Relaxed point defects in Ge (P63/mmc)

Each is one defect in a periodic cell, named by the atoms that it adds and removes. Nearby atoms may have rearranged, and its site needn't be the most stable one. Unless it was free, the lattice is the bulk crystal's, which may come from another functional.

Cr in place of one Ge atom (CrGe55, charge -1, atomic moments summing to 2.6 μB), relaxed in r2SCAN:
56
Lattice="-8.0077 -6.9348 0 -10.0096 3.4674 0 0 0 -13.143" pbc="T T T"
Ge -9.952 -3.412 -11.998
Ge -6.067 -3.448 -11.987
Ge -13.999 -3.453 -11.908
Ge -8.005 0.001 -11.904
Ge -3.988 0.039 -11.915
Ge -12.058 0.052 -11.915
Ge -7.962 -6.833 -11.845
Ge -11.958 -4.573 -11.126
Ge -5.986 -1.155 -11.112
Ge -14.077 -1.115 -11.115
Ge -10.053 -1.129 -11.125
Ge -1.986 -1.105 -11.094
Ge -7.993 2.31 -11.093
Cr -8.019 -4.525 -11.011
Ge -7.991 -4.748 -8.583
Ge -12.005 -4.617 -8.649
Ge -14.032 -1.154 -8.635
Ge -10.01 -1.184 -8.645
Ge -6.009 -1.185 -8.631
Ge -2.004 -1.165 -8.618
Ge -8.011 2.298 -8.62
Ge -14.022 -3.489 -7.819
Ge -9.991 -3.522 -7.801
Ge -6.031 -3.515 -7.78
Ge -12.02 -0.037 -7.815
Ge -8.017 -0.032 -7.815
Ge -4.019 -0.02 -7.815
Ge -10.02 3.385 -7.713
Ge -14.01 -3.479 -5.364
Ge -11.993 -0.005 -5.361
Ge -7.993 -0.008 -5.355
Ge -3.986 0.002 -5.361
Ge -10.002 -3.474 -5.344
Ge -5.988 -3.478 -5.332
Ge -9.995 3.42 -5.288
Ge -10 -5.809 -4.511
Ge -16.008 -2.346 -4.509
Ge -12.028 -2.33 -4.544
Ge -8.001 -2.335 -4.535
Ge -3.986 -2.328 -4.541
Ge -10 1.102 -4.478
Ge -5.998 1.129 -4.526
Ge -12.045 -2.286 -2.08
Ge -8.014 -2.305 -2.07
Ge -3.985 -2.284 -2.078
Ge -10.002 -5.761 -2.037
Ge -16.024 -2.303 -2.039
Ge -10.003 1.158 -2.009
Ge -6.004 1.166 -2.046
Ge -10.044 -3.413 -1.275
Ge -5.977 -3.423 -1.271
Ge -8.001 -6.905 -1.17
Ge -14.017 -3.441 -1.22
Ge -12.017 0.03 -1.221
Ge -7.993 0.012 -1.212
Ge -3.992 0.032 -1.227

Cr in place of one Ge atom (CrGe55, atomic moments summing to 2.1 μB), relaxed in HSE06:
56
Lattice="-8.0077 -6.9348 0 -10.0096 3.4674 0 0 0 -13.143" pbc="T T T"
Ge -5.92 -3.459 -11.959
Ge -14.014 -3.48 -11.91
Ge -10.035 -3.468 -11.924
Ge -17.99 -3.448 -11.914
Ge -12.024 0.027 -11.911
Ge -7.999 -0.03 -11.907
Ge -3.996 0.011 -11.925
Ge -12.019 -4.627 -11.082
Cr -7.963 -4.562 -11.122
Ge -14.002 -1.166 -11.073
Ge -10.031 -1.16 -11.092
Ge -5.982 -1.173 -11.089
Ge -2.01 -1.13 -11.093
Ge -7.995 2.286 -11.088
Ge -12.027 -4.603 -8.614
Ge -8.031 -4.612 -8.63
Ge -6.009 -1.15 -8.618
Ge -14.028 -1.136 -8.605
Ge -10.018 -1.143 -8.622
Ge -2.013 -1.138 -8.623
Ge -8.021 2.324 -8.619
Ge -14.038 -3.469 -7.799
Ge -10.032 -3.468 -7.791
Ge -6.034 -3.475 -7.79
Ge -12.024 0.001 -7.805
Ge -8.019 -0.005 -7.81
Ge -4.02 0 -7.803
Ge -0.019 -0.005 -7.793
Ge -11.994 0.001 -5.354
Ge -7.992 -0.001 -5.352
Ge -3.991 0.004 -5.351
Ge -14.009 -3.469 -5.346
Ge -10.004 -3.463 -5.337
Ge -5.992 -3.466 -5.337
Ge -9.998 3.46 -5.337
Ge -10.004 -5.796 -4.525
Ge -16.012 -2.33 -4.523
Ge -12.019 -2.323 -4.529
Ge -8.004 -2.328 -4.525
Ge -3.988 -2.325 -4.536
Ge -9.999 1.129 -4.524
Ge -6 1.136 -4.526
Ge -10.005 -5.778 -2.052
Ge -16.017 -2.319 -2.052
Ge -12.024 -2.307 -2.058
Ge -8.011 -2.314 -2.051
Ge -3.986 -2.304 -2.07
Ge -10.008 1.145 -2.049
Ge -6.005 1.154 -2.05
Ge -5.982 -3.45 -1.26
Ge -8.003 -6.93 -1.22
Ge -14.011 -3.457 -1.219
Ge -10.019 -3.449 -1.231
Ge -12.007 0.016 -1.218
Ge -8 0.01 -1.217
Ge -3.995 0.015 -1.232

Cr in place of one Ge atom (CrGe55, charge -1, atomic moments summing to 2.7 μB), relaxed in HSE06:
56
Lattice="-8.0077 -6.9348 0 -10.0096 3.4674 0 0 0 -13.143" pbc="T T T"
Ge -9.955 -3.396 -12.006
Ge -6.053 -3.441 -11.99
Ge -14.005 -3.457 -11.891
Ge -7.998 -0.013 -11.894
Ge -12.067 0.051 -11.896
Ge -3.99 0.054 -11.903
Ge -7.964 -6.853 -11.838
Ge -11.949 -4.558 -11.125
Ge -5.974 -1.16 -11.111
Ge -14.083 -1.12 -11.109
Ge -10.055 -1.123 -11.126
Ge -1.994 -1.104 -11.098
Ge -7.997 2.298 -11.096
Cr -8.019 -4.527 -10.994
Ge -7.988 -4.756 -8.556
Ge -12 -4.615 -8.648
Ge -14.031 -1.153 -8.632
Ge -10.007 -1.183 -8.647
Ge -6.006 -1.187 -8.632
Ge -2.002 -1.161 -8.625
Ge -8.014 2.299 -8.625
Ge -14.023 -3.491 -7.828
Ge -9.986 -3.52 -7.807
Ge -6.032 -3.515 -7.781
Ge -12.016 -0.033 -7.831
Ge -8.012 -0.032 -7.825
Ge -4.017 -0.019 -7.823
Ge -10.019 3.377 -7.708
Ge -14.012 -3.477 -5.371
Ge -10.009 -3.47 -5.35
Ge -11.992 -0.007 -5.376
Ge -7.992 -0.013 -5.363
Ge -3.986 -0.001 -5.366
Ge -5.983 -3.474 -5.336
Ge -10 3.413 -5.282
Ge -10.003 -5.803 -4.514
Ge -16.012 -2.343 -4.515
Ge -12.031 -2.327 -4.546
Ge -8.002 -2.337 -4.537
Ge -3.98 -2.329 -4.544
Ge -10 1.092 -4.484
Ge -5.998 1.13 -4.531
Ge -12.051 -2.283 -2.083
Ge -8.012 -2.299 -2.07
Ge -3.981 -2.281 -2.081
Ge -10.001 -5.763 -2.039
Ge -16.027 -2.307 -2.042
Ge -10.009 1.158 -2.016
Ge -6.003 1.168 -2.049
Ge -10.046 -3.409 -1.281
Ge -5.974 -3.423 -1.274
Ge -8.004 -6.912 -1.161
Ge -14.019 -3.441 -1.206
Ge -12.018 0.029 -1.205
Ge -7.995 0.018 -1.205
Ge -3.992 0.032 -1.216

Cr in place of one Ge atom (CrGe55, charge -2, atomic moments summing to 3.2 μB), relaxed in HSE06:
56
Lattice="-8.0077 -6.9348 0 -10.0096 3.4674 0 0 0 -13.143" pbc="T T T"
Ge -6.051 -3.483 -12.029
Ge -14.009 -3.471 -11.876
Ge -17.917 -3.407 -11.898
Ge -9.89 -3.39 -11.878
Ge -7.964 -0.051 -11.878
Ge -12.055 0.082 -11.876
Ge -3.977 0.064 -11.878
Ge -11.937 -4.532 -11.126
Ge -5.94 -1.206 -11.133
Ge -14.072 -1.118 -11.135
Ge -10.054 -1.092 -11.122
Ge -1.95 -1.07 -11.113
Ge -7.996 2.262 -11.116
Cr -7.937 -4.585 -10.975
Ge -12.023 -4.583 -8.646
Ge -6.02 -1.173 -8.648
Ge -14.067 -1.126 -8.65
Ge -10.032 -1.147 -8.639
Ge -2.005 -1.12 -8.632
Ge -8.048 2.339 -8.634
Ge -8.111 -4.637 -8.533
Ge -14.046 -3.465 -7.83
Ge -6.08 -3.498 -7.781
Ge -12.048 -0.001 -7.839
Ge -8.024 0 -7.833
Ge -4.034 0.007 -7.833
Ge -10.06 -3.458 -7.721
Ge -0.032 -0.003 -7.725
Ge -14.021 -3.46 -5.367
Ge -12.009 0.004 -5.384
Ge -7.994 -0.005 -5.372
Ge -3.994 0.023 -5.371
Ge -5.988 -3.458 -5.337
Ge -10.053 -3.435 -5.291
Ge -10.013 3.428 -5.294
Ge -10.012 -5.786 -4.495
Ge -16.021 -2.333 -4.516
Ge -12.06 -2.3 -4.49
Ge -8.012 -2.328 -4.522
Ge -3.983 -2.305 -4.546
Ge -10.007 1.095 -4.505
Ge -6.007 1.144 -4.525
Ge -8 -2.307 -2.054
Ge -3.955 -2.264 -2.088
Ge -9.984 -5.753 -2.016
Ge -16.017 -2.303 -2.046
Ge -12.025 -2.286 -2.027
Ge -9.993 1.135 -2.044
Ge -5.995 1.169 -2.039
Ge -5.94 -3.413 -1.294
Ge -14.013 -3.441 -1.193
Ge -10.013 -3.413 -1.184
Ge -12.004 0.04 -1.189
Ge -7.984 0.009 -1.195
Ge -3.978 0.043 -1.197
Ge -9.989 3.449 -1.197

Cr in place of one Ge atom (CrGe55, charge +2, atomic moments summing to 2.1 μB), relaxed in HSE06:
56
Lattice="-8.0077 -6.9348 0 -10.0096 3.4674 0 0 0 -13.143" pbc="T T T"
Ge -5.828 -3.416 -11.98
Ge -7.981 -6.91 -11.918
Ge -14.015 -3.487 -11.913
Ge -10.079 -3.446 -11.94
Ge -12.034 0.039 -11.917
Ge -7.999 -0.017 -11.907
Ge -3.982 0.013 -11.935
Cr -7.945 -4.526 -11.158
Ge -12.029 -4.644 -11.072
Ge -10.039 -1.164 -11.082
Ge -5.991 -1.171 -11.072
Ge -2.012 -1.137 -11.083
Ge -8.009 2.286 -11.082
Ge -13.992 -1.2 -11.046
Ge -12.028 -4.606 -8.615
Ge -8.03 -4.611 -8.639
Ge -6.011 -1.156 -8.613
Ge -14.027 -1.141 -8.592
Ge -10.02 -1.144 -8.624
Ge -2.013 -1.137 -8.624
Ge -8.023 2.322 -8.623
Ge -8.022 -6.925 -7.797
Ge -14.035 -3.465 -7.794
Ge -10.025 -3.457 -7.797
Ge -6.035 -3.47 -7.79
Ge -12.016 0.013 -7.803
Ge -8.016 0.005 -7.807
Ge -4.017 0.011 -7.803
Ge -14.018 -3.484 -5.355
Ge -10.015 -3.481 -5.354
Ge -12.002 -0.013 -5.364
Ge -7.999 -0.019 -5.362
Ge -3.995 -0.009 -5.362
Ge -10.003 3.443 -5.352
Ge -5.999 -3.479 -5.348
Ge -9.996 -5.789 -4.51
Ge -16.009 -2.322 -4.51
Ge -12.015 -2.315 -4.516
Ge -8.003 -2.325 -4.512
Ge -3.983 -2.316 -4.524
Ge -9.994 1.133 -4.513
Ge -5.994 1.142 -4.512
Ge -9.996 -5.773 -2.054
Ge -16.013 -2.322 -2.056
Ge -12.027 -2.3 -2.064
Ge -8.01 -2.306 -2.054
Ge -3.98 -2.295 -2.074
Ge -10.005 1.149 -2.056
Ge -6.005 1.16 -2.054
Ge -5.993 -3.467 -1.262
Ge -14.014 -3.469 -1.211
Ge -10.029 -3.459 -1.228
Ge -12.014 0.004 -1.214
Ge -8.008 0.001 -1.206
Ge -4.005 0.004 -1.227
Ge -10.011 3.457 -1.211

V in place of one Ge atom (Ge55V, charge +1, atomic moments summing to 1.8 μB), relaxed in r2SCAN:
56
Lattice="-8.0077 -6.9348 0 -10.0096 3.4674 0 0 0 -13.143" pbc="T T T"
Ge -5.964 -3.454 -11.966
Ge -13.999 -3.462 -11.919
Ge -10.001 -3.45 -11.939
Ge -17.97 -3.434 -11.919
Ge -12.034 0.039 -11.926
Ge -8.003 -0.017 -11.912
Ge -3.987 0.015 -11.934
Ge -12.01 -4.626 -11.093
V -7.981 -4.576 -11.062
Ge -5.99 -1.165 -11.092
Ge -14.026 -1.15 -11.076
Ge -10.046 -1.15 -11.094
Ge -1.999 -1.126 -11.093
Ge -7.982 2.289 -11.086
Ge -12.029 -4.612 -8.628
Ge -8.024 -4.635 -8.596
Ge -10.024 -1.153 -8.627
Ge -6.01 -1.158 -8.624
Ge -14.028 -1.143 -8.612
Ge -2.015 -1.141 -8.628
Ge -8.017 2.314 -8.623
Ge -14.033 -3.469 -7.798
Ge -10.04 -3.472 -7.785
Ge -6.023 -3.474 -7.778
Ge -12.024 0.004 -7.802
Ge -8.022 -0.008 -7.806
Ge -4.023 0 -7.803
Ge -10.028 3.442 -7.771
Ge -14.006 -3.48 -5.353
Ge -11.993 -0.004 -5.356
Ge -7.994 -0.011 -5.355
Ge -3.99 -0.003 -5.358
Ge -10.005 -3.473 -5.339
Ge -5.993 -3.475 -5.335
Ge -9.997 3.448 -5.331
Ge -10.002 -5.794 -4.518
Ge -16.006 -2.331 -4.521
Ge -12.016 -2.318 -4.522
Ge -8.002 -2.326 -4.521
Ge -3.987 -2.322 -4.532
Ge -9.994 1.13 -4.508
Ge -5.996 1.137 -4.522
Ge -10.003 -5.766 -2.057
Ge -16.008 -2.31 -2.063
Ge -12.025 -2.297 -2.064
Ge -8.007 -2.309 -2.063
Ge -3.987 -2.292 -2.078
Ge -6.003 1.161 -2.057
Ge -10.002 1.149 -2.044
Ge -5.985 -3.454 -1.259
Ge -8.003 -6.928 -1.224
Ge -14.013 -3.462 -1.219
Ge -10.027 -3.447 -1.234
Ge -12.017 0.014 -1.223
Ge -8.001 -0.001 -1.213
Ge -4 0.012 -1.232

V in place of one Ge atom (Ge55V, charge -1, atomic moments summing to 1.8 μB), relaxed in r2SCAN:
56
Lattice="-8.0077 -6.9348 0 -10.0096 3.4674 0 0 0 -13.143" pbc="T T T"
Ge -14.011 -3.491 -11.91
Ge -5.997 -3.476 -11.915
Ge -10.006 -3.413 -11.91
Ge -12.056 0.014 -11.917
Ge -7.982 -0.003 -11.913
Ge -3.997 0.006 -11.92
V -10.03 3.435 -11.886
Ge -11.989 -4.601 -11.11
Ge -8.029 -4.621 -11.112
Ge -14.026 -1.18 -11.106
Ge -5.987 -1.167 -11.11
Ge -2.046 -1.164 -11.08
Ge -10.026 -1.1 -11.107
Ge -7.995 2.297 -11.089
Ge -12.009 -4.6 -8.632
Ge -8.01 -4.581 -8.642
Ge -14.019 -1.143 -8.629
Ge -10.015 -1.129 -8.631
Ge -6.008 -1.14 -8.634
Ge -2.029 -1.148 -8.623
Ge -7.99 2.313 -8.625
Ge -14.019 -3.473 -7.793
Ge -10.017 -3.459 -7.803
Ge -6.013 -3.467 -7.799
Ge -12.025 -0.008 -7.795
Ge -8.016 -0.009 -7.796
Ge -4.024 0.007 -7.797
Ge -0.007 0.002 -7.825
Ge -18.006 -3.466 -5.366
Ge -9.998 -3.458 -5.351
Ge -13.992 -3.466 -5.345
Ge -5.99 -3.46 -5.35
Ge -12 -0.001 -5.346
Ge -7.991 -0.006 -5.345
Ge -3.998 0.007 -5.348
Ge -10.006 -5.79 -4.541
Ge -16.007 -2.328 -4.54
Ge -12.004 -2.328 -4.513
Ge -8.001 -2.333 -4.515
Ge -3.995 -2.325 -4.522
Ge -10.002 1.136 -4.535
Ge -6.003 1.141 -4.517
Ge -10.002 -5.785 -2.074
Ge -16.029 -2.325 -2.074
Ge -10.017 1.168 -2.063
Ge -12.019 -2.314 -2.041
Ge -8.011 -2.319 -2.039
Ge -4.008 -2.31 -2.047
Ge -6.012 1.156 -2.042
Ge -8.005 -6.911 -1.21
Ge -14.021 -3.451 -1.221
Ge -10.015 -3.462 -1.223
Ge -5.998 -3.471 -1.228
Ge -12.009 0.015 -1.228
Ge -8.015 0.012 -1.225
Ge -3.997 0.021 -1.231

V in place of one Ge atom (Ge55V, atomic moments summing to 2.5 μB), relaxed in r2SCAN:
56
Lattice="-8.0077 -6.9348 0 -10.0096 3.4674 0 0 0 -13.143" pbc="T T T"
Ge -13.978 -3.46 -11.928
Ge -5.988 -3.466 -11.928
Ge -9.974 -3.409 -11.922
Ge -12.032 0.025 -11.935
Ge -7.961 0.02 -11.924
Ge -4.004 0.042 -11.946
V -10.028 3.39 -11.851
Ge -11.973 -4.589 -11.103
Ge -8.017 -4.641 -11.112
Ge -14.022 -1.165 -11.098
Ge -5.974 -1.171 -11.097
Ge -2.111 -1.177 -11.069
Ge -10.012 -1.105 -11.104
Ge -7.932 2.302 -11.081
Ge -8.008 -4.576 -8.651
Ge -12.009 -4.59 -8.635
Ge -14.017 -1.129 -8.633
Ge -10.01 -1.128 -8.635
Ge -6.003 -1.137 -8.631
Ge -2.028 -1.145 -8.626
Ge -7.98 2.314 -8.631
Ge -8.008 -6.919 -7.821
Ge -10.011 -3.45 -7.799
Ge -6.012 -3.457 -7.794
Ge -14.013 -3.448 -7.791
Ge -12.015 0.004 -7.792
Ge -8.012 0.004 -7.79
Ge -4.021 0.027 -7.794
Ge -17.992 -3.466 -5.366
Ge -9.989 -3.46 -5.353
Ge -13.986 -3.464 -5.348
Ge -5.981 -3.461 -5.348
Ge -11.986 0.001 -5.346
Ge -7.982 -0.006 -5.343
Ge -3.984 0.006 -5.35
Ge -9.991 -5.788 -4.537
Ge -15.998 -2.324 -4.534
Ge -11.992 -2.322 -4.52
Ge -7.992 -2.329 -4.518
Ge -3.985 -2.322 -4.526
Ge -9.989 1.144 -4.53
Ge -5.991 1.146 -4.525
Ge -9.968 -5.785 -2.069
Ge -16.011 -2.324 -2.071
Ge -11.995 -2.311 -2.055
Ge -3.987 -2.309 -2.056
Ge -9.989 1.173 -2.062
Ge -5.988 1.162 -2.055
Ge -7.988 -2.313 -2.047
Ge -17.989 -3.453 -1.184
Ge -9.995 -3.462 -1.229
Ge -5.98 -3.47 -1.235
Ge -13.996 -3.448 -1.232
Ge -11.988 0.012 -1.24
Ge -7.989 0.01 -1.231
Ge -3.978 0.02 -1.247

V in place of one Ge atom (Ge55V, atomic moments summing to 1.1 μB), relaxed in HSE06:
56
Lattice="-8.0077 -6.9348 0 -10.0096 3.4674 0 0 0 -13.143" pbc="T T T"
Ge -5.974 -3.455 -11.972
Ge -14 -3.475 -11.908
Ge -17.973 -3.45 -11.914
Ge -10.001 -3.435 -11.947
Ge -12.046 0.038 -11.908
Ge -8.002 -0.031 -11.905
Ge -3.997 0.018 -11.926
Ge -11.989 -4.619 -11.092
V -7.99 -4.582 -11.068
Ge -14.038 -1.153 -11.078
Ge -5.984 -1.17 -11.09
Ge -10.047 -1.141 -11.096
Ge -2.007 -1.119 -11.094
Ge -7.983 2.281 -11.093
Ge -12.024 -4.608 -8.623
Ge -8.023 -4.637 -8.593
Ge -10.017 -1.15 -8.625
Ge -6.006 -1.16 -8.619
Ge -14.03 -1.14 -8.609
Ge -2.014 -1.142 -8.625
Ge -8.017 2.316 -8.624
Ge -14.035 -3.475 -7.804
Ge -10.033 -3.477 -7.789
Ge -6.028 -3.482 -7.78
Ge -12.023 -0.006 -7.809
Ge -8.016 -0.013 -7.812
Ge -4.021 -0.003 -7.805
Ge -10.026 3.437 -7.777
Ge -11.996 0.002 -5.357
Ge -7.993 -0.002 -5.355
Ge -3.989 0.006 -5.353
Ge -14.008 -3.47 -5.35
Ge -10.006 -3.461 -5.336
Ge -5.988 -3.464 -5.331
Ge -9.997 3.451 -5.328
Ge -10.003 -5.796 -4.525
Ge -16.011 -2.332 -4.524
Ge -12.021 -2.322 -4.528
Ge -8.003 -2.327 -4.528
Ge -3.986 -2.322 -4.535
Ge -10 1.122 -4.515
Ge -6.001 1.135 -4.528
Ge -10.003 -5.775 -2.052
Ge -16.011 -2.317 -2.053
Ge -12.026 -2.3 -2.059
Ge -8.009 -2.307 -2.059
Ge -3.985 -2.299 -2.073
Ge -6.003 1.156 -2.051
Ge -10.006 1.144 -2.043
Ge -5.981 -3.444 -1.271
Ge -7.999 -6.926 -1.223
Ge -14.007 -3.455 -1.218
Ge -10.018 -3.441 -1.248
Ge -12.01 0.022 -1.215
Ge -7.997 0.012 -1.215
Ge -3.993 0.019 -1.233

V in place of one Ge atom (Ge55V, charge -1, atomic moments summing to 1.9 μB), relaxed in HSE06:
56
Lattice="-8.0077 -6.9348 0 -10.0096 3.4674 0 0 0 -13.143" pbc="T T T"
Ge -5.962 -3.462 -11.955
Ge -17.994 -3.462 -11.908
Ge -14.035 -3.491 -11.896
Ge -10.016 -3.437 -11.933
Ge -12.033 0.026 -11.893
Ge -7.983 -0.048 -11.897
Ge -3.996 0.037 -11.904
Ge -12.003 -4.586 -11.106
V -7.988 -4.579 -11.113
Ge -14.023 -1.157 -11.101
Ge -5.958 -1.176 -11.104
Ge -10.033 -1.141 -11.105
Ge -2.009 -1.128 -11.106
Ge -8.016 2.266 -11.106
Ge -12.015 -4.593 -8.63
Ge -8.023 -4.619 -8.619
Ge -10.017 -1.152 -8.627
Ge -6.001 -1.16 -8.627
Ge -14.032 -1.132 -8.624
Ge -2.002 -1.132 -8.63
Ge -8.024 2.323 -8.63
Ge -14.033 -3.47 -7.814
Ge -10.015 -3.479 -7.776
Ge -6.037 -3.484 -7.776
Ge -12.024 -0.001 -7.819
Ge -8.013 -0.009 -7.819
Ge -4.017 0.004 -7.815
Ge -0.012 0.001 -7.777
Ge -14.014 -3.468 -5.357
Ge -11.997 0.001 -5.367
Ge -7.988 -0.009 -5.361
Ge -3.985 0.01 -5.359
Ge -10.014 -3.458 -5.33
Ge -5.981 -3.461 -5.331
Ge -9.999 3.445 -5.33
Ge -10.001 -5.795 -4.513
Ge -16.015 -2.332 -4.516
Ge -12.03 -2.32 -4.525
Ge -8.002 -2.333 -4.518
Ge -3.98 -2.318 -4.532
Ge -9.997 1.113 -4.52
Ge -5.999 1.135 -4.525
Ge -12.035 -2.303 -2.06
Ge -3.979 -2.298 -2.071
Ge -10.006 1.137 -2.053
Ge -10.002 -5.776 -2.039
Ge -16.022 -2.317 -2.044
Ge -8.008 -2.316 -2.046
Ge -6.003 1.153 -2.045
Ge -5.968 -3.44 -1.252
Ge -14.017 -3.458 -1.208
Ge -10.033 -3.435 -1.232
Ge -12.005 0.017 -1.206
Ge -7.998 0.006 -1.211
Ge -3.992 0.019 -1.216
Ge -10.005 3.452 -1.211

V in place of one Ge atom (Ge55V, charge +1, atomic moments summing to 1.9 μB), relaxed in HSE06:
56
Lattice="-8.0077 -6.9348 0 -10.0096 3.4674 0 0 0 -13.143" pbc="T T T"
Ge -10.048 -3.427 -11.951
Ge -5.901 -3.438 -11.981
Ge -14.01 -3.47 -11.916
Ge -17.974 -3.44 -11.915
Ge -12.037 0.046 -11.918
Ge -7.996 -0.022 -11.909
Ge -3.985 0.022 -11.933
Ge -12.017 -4.627 -11.082
V -7.984 -4.547 -11.087
Ge -14.011 -1.171 -11.06
Ge -5.984 -1.174 -11.083
Ge -10.047 -1.146 -11.086
Ge -2.006 -1.125 -11.085
Ge -7.994 2.283 -11.085
Ge -12.028 -4.609 -8.62
Ge -8.028 -4.629 -8.595
Ge -6.009 -1.161 -8.618
Ge -14.027 -1.143 -8.599
Ge -10.017 -1.15 -8.622
Ge -2.013 -1.141 -8.622
Ge -8.019 2.316 -8.622
Ge -14.038 -3.472 -7.797
Ge -10.036 -3.47 -7.79
Ge -6.032 -3.478 -7.782
Ge -12.022 0.002 -7.807
Ge -8.018 -0.006 -7.807
Ge -4.023 0.002 -7.803
Ge -0.019 -0.017 -7.779
Ge -11.992 -0.005 -5.359
Ge -7.991 -0.01 -5.354
Ge -3.986 -0.001 -5.354
Ge -14.008 -3.476 -5.348
Ge -10.008 -3.47 -5.34
Ge -5.985 -3.47 -5.336
Ge -9.995 3.446 -5.332
Ge -10 -5.796 -4.521
Ge -16.011 -2.33 -4.522
Ge -12.019 -2.319 -4.528
Ge -8.003 -2.331 -4.53
Ge -3.983 -2.322 -4.533
Ge -9.998 1.123 -4.517
Ge -5.997 1.136 -4.527
Ge -9.999 -5.772 -2.054
Ge -16.011 -2.318 -2.059
Ge -12.031 -2.298 -2.07
Ge -8.01 -2.308 -2.066
Ge -3.98 -2.294 -2.078
Ge -10.005 1.146 -2.054
Ge -6.005 1.157 -2.058
Ge -5.987 -3.457 -1.267
Ge -14.012 -3.467 -1.217
Ge -10.028 -3.448 -1.241
Ge -12.014 0.011 -1.216
Ge -8.003 0.001 -1.212
Ge -4 0.011 -1.231
Ge -10.007 3.465 -1.215
